Relaxed point defects in Ca3H6Si2O10 (Cc)

Each is one defect in a periodic cell, named by the atoms that it adds and removes. Nearby atoms may have rearranged, and its site needn't be the most stable one. Unless it was free, the lattice is the bulk crystal's, which may come from another functional.

One O vacancy (Ca18H36O59Si12), relaxed in r2SCAN:
125
Lattice="-6.8947 0 9.3401 -8.1066 8.4402 -0.0112 -23.1078 0 9.3176" pbc="T T T"
O -6.874 2.892 1.712
O -6.982 5.501 2.08
O -4.07 1.704 2.589
Si -6.438 4.115 2.696
Si -10.5 4.465 2.695
O -12.938 6.929 2.866
Ca -8.331 1.562 2.961
O -10.033 3.105 3.442
O -10.074 5.708 3.668
O -15.224 6.504 4.149
O -7.144 3.715 4.159
H -4.58 1.377 4.28
Ca -11.441 1.618 4.605
Ca -11.522 7.252 4.657
H -14.478 6.525 4.877
O -7.554 0.808 5.197
H -6.576 0.764 5.19
H -14.789 3.275 5.183
O -15.701 3.587 5.198
Ca -9.07 4.435 5.396
Ca -17.136 7.243 5.386
H -12.815 3.84 5.475
H -12.974 4.576 5.52
O -13.358 1.101 5.842
O -13.371 6.653 5.859
H -7.773 1.158 6.124
H -15.86 3.926 6.154
O -10.409 2.77 6.367
O -18.428 5.561 6.365
O -10.438 0.152 6.729
O -18.544 2.951 6.728
O -15.605 1.147 7.245
Si -9.917 1.551 7.335
Si -17.981 4.333 7.34
O -15.607 6.749 7.283
H -15.919 0.174 7.357
Si -13.919 1.2 7.358
Si -22.035 3.983 7.357
H -15.916 5.78 7.369
Si -13.912 6.791 7.362
O -8.306 1.571 7.543
O -16.368 4.323 7.543
O -24.489 7.184 7.543
Ca -19.924 1.254 7.614
Ca -19.891 6.886 7.623
Ca -11.727 4.095 7.805
O -13.488 2.546 8.141
O -21.59 5.339 8.115
O -21.612 2.726 8.305
O -13.468 5.548 8.33
O -21.586 8.369 8.267
O -10.599 1.957 8.813
O -18.674 4.734 8.807
O -26.802 7.564 8.804
H -16.131 1.467 8.926
H -24.236 4.285 8.928
H -16.13 7.076 8.936
Ca -23.049 1.17 9.307
Ca -14.918 4.006 9.346
Ca -23.02 6.814 9.318
H -9.869 1.914 9.534
H -17.957 4.714 9.535
H -26.077 7.536 9.526
O -19.12 2.006 9.842
H -18.141 2.043 9.823
H -18.143 7.665 9.834
O -16.35 1.532 9.883
O -24.457 4.347 9.886
O -27.183 4.873 9.93
H -26.202 4.902 9.911
O -16.37 7.154 9.89
O -19.122 7.64 9.853
H -16.566 0.575 10.133
Ca -12.508 1.188 10.07
H -24.677 3.388 10.129
Ca -20.604 4.019 10.06
H -16.585 6.194 10.145
Ca -28.726 6.854 10.053
O -24.931 1.857 10.506
O -16.791 4.677 10.544
O -24.913 7.477 10.516
H -19.329 1.671 10.775
H -19.335 7.301 10.795
H -27.407 4.539 10.869
O -21.928 0.069 11.041
O -21.9 5.699 11.031
O -21.992 2.682 11.399
O -21.998 8.299 11.398
O -19.061 4.471 11.888
O -27.157 7.318 11.934
Si -21.456 1.29 12.005
Si -25.491 1.665 12.011
H -27.489 2.672 12.022
Si -21.441 6.913 12.018
Si -25.47 7.282 12.02
H -27.483 8.289 12.023
H -19.396 5.405 12.066
O -19.845 1.266 12.211
O -27.938 4.117 12.243
Ca -23.338 4.378 12.294
Ca -31.497 7.172 12.265
O -25.063 0.304 12.769
O -25.038 5.923 12.779
O -16.914 0.088 12.984
O -25.052 2.911 12.967
O -22.152 0.918 13.483
H -27.68 7.026 13.612
Ca -26.464 4.454 14
H -21.425 0.953 14.198
H -29.527 3.745 14.199
H -29.708 6.42 14.489
O -30.685 6.451 14.509
O -27.905 1.321 14.555
O -27.911 6.985 14.569
Ca -24.104 1.591 14.712
H -28.126 2.28 14.797
H -28.126 7.939 14.794
O -28.362 3.803 15.193
H -30.889 6.785 15.447
O -33.47 8.353 15.688
O -33.523 5.741 16.11
O -30.616 3.964 16.59
H -30.94 2.995 16.69
Si -32.996 7.154 16.681
O -36.607 8.148 17.466
